Relaxed structures from a DFT study of the aqueous cleavage of the Si-O bond of SiF3-OSi(OH)2F (a cluster model of SiO2) by H3PO4; 3 further explicit waters

They can include metastable forms and fragments. Learned potentials proposed many of the starting structures.

The reactants' complex (4 F, 11 H, 10 O, 1 P and 2 Si atoms, singlet), relaxed in B3LYP-D4 in a continuum of water:
28
pbc="F F F"
O 1.425 1.753 1.26
Si 2.179 0.65 0.366
O 1.557 0.408 -1.106
F 3.696 1.145 0.253
O 2.259 -0.811 1.085
Si 1.838 -2 2.039
F 1.244 -3.239 1.256
F 3.119 -2.547 2.798
F 0.816 -1.57 3.167
O -1.744 -3.107 -0.549
P -1.255 -1.611 -0.679
O -0.822 -1.147 0.756
O 0.065 -1.722 -1.525
O -2.334 -0.794 -1.283
O -2.123 1.895 -1.089
O 0.298 2.323 -2.255
O -1.215 1.338 1.368
H 0.437 1.689 1.368
H 1.087 1.175 -1.596
H -1.09 -3.749 -0.219
H -1.069 -0.203 1.039
H 0.678 -0.931 -1.432
H -2.305 0.934 -1.248
H -2.933 2.374 -1.321
H -0.63 2.234 -1.916
H 0.237 2.217 -3.217
H -1.647 1.71 0.553
H -1.767 1.584 2.126

The products' complex (4 F, 11 H, 10 O, 1 P and 2 Si atoms, singlet), relaxed in B3LYP-D4 in a continuum of water:
28
pbc="F F F"
O -2.719 1.257 -0.261
Si -1.599 1.969 0.695
O -1.197 1.067 2.002
F -2.242 3.333 1.242
O -0.315 2.225 -0.218
Si 2.568 0.006 -0.087
F 3.094 -0.494 1.432
F 2.086 0.502 -1.639
F 4.034 -0.357 -0.703
O 1.355 -3.215 1.259
P 0.459 -1.999 0.812
O -0.808 -2.402 0.143
O 0.243 -1.177 2.129
O 1.373 -1.193 -0.147
O -1.936 -0.93 -1.611
O -0.064 -0.192 -3.131
O 2.138 1.516 0.485
H -3.649 1.202 0.017
H -1.765 1.062 2.79
H 0.897 -3.918 1.754
H -1.5 -1.532 -0.902
H -0.313 -0.349 2.058
H -2.287 -0.125 -1.136
H -1.175 -0.605 -2.248
H 0.709 0.079 -2.588
H -0.299 0.588 -3.658
H 0.618 2.028 0.078
H 2.294 1.651 1.433

An intermediate (4 F, 11 H, 10 O, 1 P and 2 Si atoms, singlet), relaxed in B3LYP-D4 in a continuum of water:
28
pbc="F F F"
O 1.751 -1.628 0.953
Si 0.634 -0.943 1.898
O 0.593 0.68 1.797
F 1.051 -1.348 3.398
O -0.862 -1.54 1.739
Si -2.001 -1.812 0.585
F -1.885 -3.114 -0.379
F -3.185 -0.739 0.271
F -2.994 -2.632 1.646
O -0.948 -0.921 -0.621
P -1.091 0.013 -1.808
O -2.184 -0.459 -2.835
O -1.557 1.419 -1.411
O 0.243 0.046 -2.592
O -1.561 2.086 0.965
O 2.384 -0.136 -1.232
O 2.533 1.97 0.47
H 1.997 -1.192 0.099
H 1.341 1.177 1.368
H 1.122 -0.015 -2.054
H -2.001 -1.303 -3.288
H -1.579 1.697 -0.372
H -2.367 1.785 1.413
H -0.815 1.577 1.373
H 2.555 0.699 -0.726
H 3.186 -0.325 -1.745
H 3.373 2.111 0.936
H 2.265 2.847 0.15

An intermediate (4 F, 11 H, 10 O, 1 P and 2 Si atoms, singlet), relaxed in B3LYP-D4 in a continuum of water:
28
pbc="F F F"
O -0.305 -2.416 1.872
Si -0.83 -2.054 0.379
O -2.372 -1.492 0.374
F -0.859 -3.456 -0.417
O 0.032 -0.959 -0.365
Si 1.307 -0.393 -1.336
F 1.418 -1.825 -2.195
F 2.524 -0.837 -0.248
F 2.388 0.351 -2.373
O -1.05 2.404 0.042
P 0.348 1.96 0.534
O 0.132 1.169 1.85
O 1.136 3.285 0.836
O 1.182 1.246 -0.496
O -2.371 0.658 -1.292
O 1.802 -0.707 2.354
O -0.042 0.209 -2.55
H 0.455 -1.891 2.214
H -3.104 -2.016 0.733
H -0.953 0.366 -2.169
H -2.59 -0.119 -0.722
H 0.782 3.84 1.554
H -3.187 0.935 -1.738
H 0.844 0.487 2.124
H 2.456 -0.651 3.069
H 2.297 -0.792 1.509
H -1.632 1.719 -0.451
H 0.192 0.98 -3.093

An intermediate (4 F, 11 H, 10 O, 1 P and 2 Si atoms, singlet), relaxed in B3LYP-D4 in a continuum of water:
28
pbc="F F F"
O 0.864 -0.396 -2.21
Si 1.305 0.752 -1.191
O 0.448 2.112 -1.468
F 2.845 1.085 -1.48
O 1.323 0.311 0.41
Si -0.167 -0.113 1.517
F -1.484 -0.579 2.403
F -0.24 1.474 1.998
F 0.942 -0.528 2.682
O -3.441 1.025 0.571
P -2.468 0.464 -0.543
O -3.103 -0.718 -1.173
O -2.219 1.648 -1.556
O -1.077 0.179 0.059
O -0.896 -2.298 -1.509
O 3.53 0.158 1.573
O 0.011 -1.885 0.906
H 0.204 -1.11 -2.005
H 0.674 2.937 -1.009
H -3.156 1.851 1.002
H 0.865 -2.324 1.053
H 2.259 0.263 0.901
H -0.951 -3.169 -1.931
H -1.803 -1.902 -1.505
H 3.347 -0.072 2.499
H 3.992 1.013 1.607
H -1.275 1.956 -1.588
H -0.329 -2.135 -0.013

An intermediate (4 F, 11 H, 10 O, 1 P and 2 Si atoms, singlet), relaxed in B3LYP-D4 in a continuum of water:
28
pbc="F F F"
O -1.843 -1.909 0.667
Si -2.175 -0.418 0.16
O -2.257 0.748 1.267
F -3.6 -0.456 -0.552
O -1.032 0.02 -0.982
Si -0.125 -1.094 -2.331
F 0.53 -1.942 -3.577
F 0.257 0.334 -2.971
F -1.584 -1.752 -2.525
O 0.702 -1.58 1.344
P 1.624 -1.422 0.17
O 2.667 -2.623 0.248
O 0.827 -1.744 -1.174
O 2.342 -0.111 0.002
O 1.371 1.987 0.929
O 0.025 0.656 2.695
O -0.442 2.543 -0.934
H -0.908 -2.003 1.002
H -1.501 0.815 1.908
H -0.798 1.011 -1.018
H 3.372 -2.593 -0.422
H 0.844 1.619 1.714
H 0.701 2.303 0.254
H 1.814 1.124 0.512
H 0.352 -0.23 2.388
H 0.13 0.691 3.658
H -0.103 2.921 -1.763
H -1.19 3.105 -0.668
